Relaxed structures from a DFT study of these cases:
- Al (Fm-3m)
- pseudomorphic Al on monolayer MoS2

They can include metastable forms and reference structures, such as a clean host or a free molecule. Learned potentials proposed many of the starting structures, and made any amorphous part.

Whole layers (AlMoS2), relaxed in r2SCAN+rVV10:
4
Lattice="3.1724 0 0 1.5862 2.7474 0 0 0 25.1" pbc="T T F"
S 1.586 0.916 1.724
Mo 0 0 3.281
S 1.586 0.916 4.868
Al 3.172 1.832 7.484

Whole layers (AlMoS2), relaxed in r2SCAN+rVV10:
4
Lattice="3.1724 0 0 1.5862 2.7474 0 0 0 25.1" pbc="T T F"
S 1.586 0.916 1.704
Mo 0 0 3.261
S 1.586 0.916 4.842
Al 0 0 7.551

Whole layers (AlMoS2), relaxed in r2SCAN+rVV10:
4
Lattice="3.1724 0 0 1.5862 2.7474 0 0 0 25.1" pbc="T T F"
S 1.586 0.916 1.96
Mo 0 0 3.52
S 1.586 0.916 5.109
Al 1.586 0.916 7.608

Whole layers (AlMoS2), relaxed in r2SCAN+rVV10:
4
Lattice="3.1724 0 0 1.5862 2.7474 0 0 0 25.1" pbc="T T F"
S 1.616 0.933 1.814
Mo 0.029 0.017 3.37
S 1.602 0.925 4.966
Al 3.891 2.247 7.467

Whole layers (AlMoS2), relaxed in PBEsol:
4
Lattice="3.1408 0 0 1.5704 2.72 0 0 0 24.85" pbc="T T F"
S 1.57 0.907 1.917
Mo 0 0 3.48
S 1.57 0.907 5.069
Al 1.57 0.907 7.567

Whole layers (AlMoS2), relaxed in rev-vdW-DF2:
4
Lattice="3.1701 0 0 1.585 2.7454 0 0 0 25.0817" pbc="T T F"
S 1.585 0.915 1.935
Mo 0 0 3.508
S 1.585 0.915 5.107
Al 1.585 0.915 7.647

Whole layers (Al2MoS2), relaxed in r2SCAN+rVV10:
5
Lattice="3.1724 0 0 1.5862 2.7474 0 0 0 25.1" pbc="T T F"
S 1.256 1.456 1.85
Mo 2.842 0.54 3.404
S 1.256 1.456 5.003
Al 1.253 1.457 7.416
Al 2.835 2.374 9.531

Whole layers (Al2MoS2), relaxed in r2SCAN+rVV10:
5
Lattice="3.1724 0 0 1.5862 2.7474 0 0 0 25.1" pbc="T T F"
S 1.586 0.916 1.415
Mo 0 0 2.971
S 1.586 0.916 4.532
Al 3.172 1.832 7.921
Al 0 0 10.123

Whole layers (Al2MoS2), relaxed in r2SCAN+rVV10:
5
Lattice="3.1724 0 0 1.5862 2.7474 0 0 0 25.1" pbc="T T F"
S 1.586 0.916 1.432
Mo 0 0 2.987
S 1.586 0.916 4.549
Al 3.172 1.832 7.894
Al 1.586 0.916 10.099

Whole layers (Al2MoS2), relaxed in r2SCAN+rVV10:
5
Lattice="3.1724 0 0 1.5862 2.7474 0 0 0 25.1" pbc="T T F"
S 2.062 1.19 1.845
Mo 0.475 0.275 3.399
S 2.062 1.19 4.997
Al 2.062 1.191 7.403
Al 0.476 0.275 9.498

Whole layers (Al2MoS2), relaxed in r2SCAN+rVV10:
5
Lattice="3.1724 0 0 1.5862 2.7474 0 0 0 25.1" pbc="T T F"
S 1.586 0.916 1.426
Mo 0 0 2.982
S 1.586 0.916 4.543
Al 0 0 7.937
Al 1.586 0.916 10.14

Whole layers (Al2MoS2), relaxed in r2SCAN+rVV10:
5
Lattice="3.1724 0 0 1.5862 2.7474 0 0 0 25.1" pbc="T T F"
S 1.586 0.916 1.421
Mo 0 0 2.976
S 1.586 0.916 4.537
Al 0 0 7.947
Al 3.172 1.832 10.147

Whole layers (Al2MoS2), relaxed in r2SCAN+rVV10:
5
Lattice="3.1724 0 0 1.5862 2.7474 0 0 0 25.1" pbc="T T F"
S 2.037 1.176 1.485
Mo 0.45 0.26 3.04
S 2.036 1.175 4.602
Al 4.476 2.584 7.939
Al 1.312 0.758 10.141

Whole layers (Al2MoS2), relaxed in PBEsol:
5
Lattice="3.1408 0 0 1.5704 2.72 0 0 0 24.85" pbc="T T F"
S 1.57 0.906 1.923
Mo 1.57 2.719 3.482
S 1.57 0.906 5.076
Al 1.57 0.907 7.517
Al 3.141 1.815 9.685

Whole layers (Al2MoS2), relaxed in rev-vdW-DF2:
5
Lattice="3.1701 0 0 1.585 2.7454 0 0 0 25.0817" pbc="T T F"
S 1.586 0.915 1.94
Mo 0.001 0 3.508
S 1.585 0.915 5.113
Al 1.585 0.915 7.587
Al 3.168 1.829 9.783

Whole layers (Al3MoS2), relaxed in r2SCAN+rVV10:
6
Lattice="3.1724 0 0 1.5862 2.7474 0 0 0 25.1" pbc="T T F"
S 1.586 0.916 1.916
Mo 0 0 3.47
S 1.586 0.916 5.057
Al 1.586 0.916 7.597
Al 3.172 1.832 9.744
Al 1.586 0.916 11.937

Whole layers (Al3MoS2), relaxed in r2SCAN+rVV10:
6
Lattice="3.1724 0 0 1.5862 2.7474 0 0 0 25.1" pbc="T T F"
S 1.586 0.916 1.915
Mo 0 0 3.471
S 1.586 0.916 5.056
Al 1.586 0.916 7.598
Al 0 0 9.737
Al 1.586 0.916 11.924

Whole layers (Al3MoS2), relaxed in r2SCAN+rVV10:
6
Lattice="3.1724 0 0 1.5862 2.7474 0 0 0 25.1" pbc="T T F"
S 1.586 0.916 1.461
Mo 0 0 3.017
S 1.586 0.916 4.578
Al 3.172 1.832 7.852
Al 1.586 0.916 10.042
Al 3.172 1.832 12.23

Whole layers (Al3MoS2), relaxed in r2SCAN+rVV10:
6
Lattice="3.1724 0 0 1.5862 2.7474 0 0 0 25.1" pbc="T T F"
S 1.586 0.916 1.47
Mo 0 0 3.026
S 1.586 0.916 4.588
Al 3.172 1.832 7.859
Al 1.586 0.916 10.033
Al 0 0 12.206

Whole layers (Al3MoS2), relaxed in r2SCAN+rVV10:
6
Lattice="3.1724 0 0 1.5862 2.7474 0 0 0 25.1" pbc="T T F"
S 2.247 1.297 1.882
Mo 0.66 0.381 3.438
S 2.247 1.297 5.024
Al 2.248 1.298 7.532
Al 0.662 0.382 9.655
Al 3.834 2.214 11.829

Whole layers (Al3MoS2), relaxed in r2SCAN+rVV10:
6
Lattice="3.1724 0 0 1.5862 2.7474 0 0 0 25.1" pbc="T T F"
S 1.586 0.916 1.462
Mo 0 0 3.017
S 1.586 0.916 4.579
Al 0 0 7.902
Al 1.586 0.916 10.077
Al 3.172 1.832 12.251

Whole layers (Al3MoS2), relaxed in r2SCAN+rVV10:
6
Lattice="3.1724 0 0 1.5862 2.7474 0 0 0 25.1" pbc="T T F"
S 1.586 0.916 1.467
Mo 0 0 3.023
S 1.586 0.916 4.584
Al 0 0 7.881
Al 1.586 0.916 10.072
Al 0 0 12.261

Whole layers (Al3MoS2), relaxed in r2SCAN+rVV10:
6
Lattice="3.1724 0 0 1.5862 2.7474 0 0 0 25.1" pbc="T T F"
S 0.925 0.534 1.895
Mo 4.097 2.366 3.448
S 0.925 0.534 5.037
Al 0.926 0.535 7.547
Al 2.512 1.45 9.681
Al 4.098 2.366 11.861

Whole layers (Al3MoS2), relaxed in PBEsol:
6
Lattice="3.1408 0 0 1.5704 2.72 0 0 0 24.85" pbc="T T F"
S 1.57 0.909 1.843
Mo 3.141 0.003 3.4
S 1.57 0.909 4.987
Al 1.57 0.905 7.518
Al 3.141 1.811 9.706
Al 1.57 2.717 11.926

Whole layers (Al3MoS2), relaxed in rev-vdW-DF2:
6
Lattice="3.1701 0 0 1.585 2.7454 0 0 0 25.0817" pbc="T T F"
S 1.585 0.915 1.853
Mo 0 0 3.42
S 1.585 0.915 5.016
Al 1.585 0.915 7.601
Al 3.17 1.83 9.801
Al 0 0 12.039
